Relaxed structures from a DFT study of the aqueous cleavage of the Si-O bond of SiF3-OSiH3 (a cluster model of SiO2) by NH2O⁻; 3 further explicit waters

They can include metastable forms and fragments. Learned potentials proposed many of the starting structures.

The reactants' complex (3 F, 11 H, 1 N, 5 O and 2 Si atoms, charge -1, singlet), relaxed in B3LYP-D4 in a continuum of water:
22
pbc="F F F"
F -2.325 2.41 0.765
Si -0.792 2.121 0.438
F -0.223 1.5 1.778
F -0.143 3.556 0.239
O -0.72 1.204 -0.847
Si 0.015 0.861 -2.302
O -1.71 -1.504 1.315
N -0.494 -1.542 2.067
O 2.062 1.516 0.169
O 1.715 -1.161 0.615
O -1.218 -2.237 -1.045
H 0.978 -0.241 -2.134
H 0.695 2.084 -2.784
H -1.064 0.475 -3.235
H -0.494 -2.402 2.628
H -0.532 -0.782 2.755
H 2.716 1.616 -0.537
H 1.992 0.538 0.32
H 0.858 -1.328 1.166
H 1.534 -1.567 -0.247
H -1.441 -3.177 -1.071
H -1.409 -1.94 -0.053

The products' complex (3 F, 11 H, 1 N, 5 O and 2 Si atoms, charge -1, singlet), relaxed in B3LYP-D4 in a continuum of water:
22
pbc="F F F"
F -1.239 3.086 -1.434
Si -1.033 1.549 -0.887
F 0.194 2.092 0.136
F -2.228 1.021 -1.977
O 1.319 -0.73 1.107
Si 1.474 0.24 2.434
O 0.035 0.552 -1.759
N 1.376 0.322 -1.319
O -0.935 -2.104 -2.011
O -0.767 -2.477 0.769
O -1.909 1.034 0.432
H 2.05 -0.594 3.518
H 2.386 1.379 2.163
H 0.166 0.762 2.903
H 1.371 -0.302 0.172
H 1.883 1.209 -1.412
H 1.759 -0.301 -2.036
H -0.669 -1.163 -2.057
H -1.547 -2.053 1.158
H -0.026 -1.847 0.948
H -0.909 -2.295 -1.047
H -2.752 0.62 0.199

An intermediate (3 F, 11 H, 1 N, 5 O and 2 Si atoms, charge -1, singlet), relaxed in B3LYP-D4 in a continuum of water:
22
pbc="F F F"
F -0.725 -0.919 -1.536
Si 0.896 -0.455 -1.044
F 1.415 -1.088 -2.467
F 2.485 -0.017 -0.676
O 0.418 1.149 -1.026
Si -1.012 1.887 -1.423
O -2.604 -2.1 -0.021
N -1.633 -2.498 0.947
O 0.799 -1.378 0.323
O 1.677 2.543 1.079
O 1.515 0.132 2.596
H -2.116 1.445 -0.54
H -0.791 3.339 -1.226
H -1.37 1.64 -2.839
H -2.071 -1.61 -0.682
H -1.671 -3.521 0.987
H -1.982 -2.162 1.851
H -0.08 -1.814 0.532
H 2.595 2.78 0.879
H 1.353 2.093 0.27
H 1.615 1.01 2.17
H 1.288 -0.459 1.845

An intermediate (3 F, 11 H, 1 N, 5 O and 2 Si atoms, charge -1, singlet), relaxed in B3LYP-D4 in a continuum of water:
22
pbc="F F F"
F -1.074 -0.9 -2.131
Si -0.276 0.051 -0.97
F -1.22 1.402 -1.42
F 0.831 -1.23 -0.689
O -1.296 -0.429 0.311
Si -2.314 0.329 1.326
O 2.066 1.26 -2.255
N 0.918 0.495 -2.564
O 1.462 0.119 2.471
O 0.787 1.098 -0.027
O 0.869 -2.578 1.68
H -2.518 -0.526 2.525
H -3.645 0.566 0.703
H -1.787 1.645 1.777
H 0.387 1.012 -3.273
H 1.244 -0.372 -3.004
H 0.77 -2.163 0.797
H 1.925 1.417 -1.284
H 0.389 1.965 0.136
H 1.235 0.492 1.585
H 1.278 -0.836 2.363
H -0.033 -2.817 1.941

An intermediate (3 F, 11 H, 1 N, 5 O and 2 Si atoms, charge -1, singlet), relaxed in B3LYP-D4 in a continuum of water:
22
pbc="F F F"
F 0.9 -1.043 -1.229
Si -0.601 -1.086 -0.596
F -0.905 -2.563 -1.328
F -0.836 -1.732 0.881
O -1.831 -0.303 -1.351
Si -3.014 -0.673 -2.448
O 0.925 0.577 1.14
N -0.192 0.581 0.285
O 0.346 1.959 3.314
O 2.333 -1.602 1.754
O 2.912 1.804 -0.11
H -2.413 -1.128 -3.724
H -3.791 0.566 -2.677
H -3.906 -1.729 -1.912
H -0.058 1.313 -0.427
H -1.015 0.888 0.822
H 3.221 1.183 -0.785
H 1.764 -0.83 1.476
H 2.839 -1.83 0.961
H 0.571 2.879 3.114
H 0.583 1.451 2.481
H 2.168 1.32 0.358

An intermediate (3 F, 11 H, 1 N, 5 O and 2 Si atoms, charge -1, singlet), relaxed in B3LYP-D4 in a continuum of water:
22
pbc="F F F"
F -1.329 -2.294 1.654
Si -0.427 -0.864 1.379
F 0.929 -1.583 2.167
F -0.923 -0.212 2.887
O 0.53 0.545 0.982
Si 0.683 2.008 1.671
O 0.142 -1.672 -0.19
N 1.364 -1.234 -0.687
O 0.527 -0.361 -3.198
O -1.441 0.928 -1.841
O -1.811 -0.156 0.541
H -0.616 2.721 1.795
H 1.574 2.832 0.81
H 1.299 1.946 3.025
H 1.603 -0.345 -0.2
H 2.103 -1.933 -0.529
H 1.252 -1.031 -1.709
H 0.104 -1.034 -3.752
H -1.197 1.85 -1.671
H -1.565 0.517 -0.932
H -0.224 0.116 -2.751
H -2.577 -0.745 0.551

An intermediate (3 F, 11 H, 1 N, 5 O and 2 Si atoms, charge -1, singlet), relaxed in B3LYP-D4 in a continuum of water:
22
pbc="F F F"
F 1.496 2.827 0.87
Si 0.77 1.381 0.587
F 0.585 1.17 2.248
F 1.062 1.614 -1.079
O -0.878 1.371 0.349
Si -1.834 1.797 -0.933
O 1.673 -0.049 0.601
N 2.012 -0.754 -0.601
O -0.356 -1.905 -1.405
O -1.744 -1.416 0.927
O 0.662 -2.074 2.296
H -1.672 0.858 -2.068
H -1.532 3.177 -1.382
H -3.235 1.734 -0.453
H 2.462 -0.08 -1.228
H 0.534 -1.497 -1.181
H 2.747 -1.398 -0.296
H -0.724 -1.334 -2.096
H -1.606 -0.456 1.009
H -1.306 -1.633 0.067
H -0.249 -1.977 1.944
H 1.134 -1.356 1.825
